Relaxed crystal structures

GaS (P63/mmc), relaxed in rVV10:
{"group": "P6_3/mmc", "cell": {"a": 3.654, "c": 15.526}, "sites": [["Ga", "4f", "1/3", "2/3", 0.1701], ["S", "4f", "1/3", "2/3", 0.6]]}
